Relaxed crystal structures

Co4Zn (P41212), relaxed in r2SCAN:
{"group": "P4_12_12", "cell": {"a": 6.09, "c": 6.158}, "sites": [["Co", "8b", 0.8147, 0.5601, 0.9408], ["Co", "8b", 0.8758, 0.6994, 0.3376], ["Zn", "4a", 0.9519, 0.9519, 0]]}

Co5Pd (R32), relaxed in r2SCAN:
{"group": "R32", "cell": {"a": 4.401, "c": 12.351}, "sites": [["Pd", "3a", 0, 0, 0], ["Co", "6c", 0, 0, 0.3385], ["Co", "9e", 0.3293, 0, 0.5]]}

Co7Pt (P-3m1), relaxed in r2SCAN:
{"group": "P-3m1", "cell": {"a": 5.075, "c": 8.164}, "sites": [["Pt", "2d", "1/3", "2/3", 0.1258], ["Co", "6i", 0.8383, 0.1617, 0.1282], ["Co", "2d", "1/3", "2/3", 0.6194], ["Co", "6i", 0.8357, 0.1643, 0.6191]]}
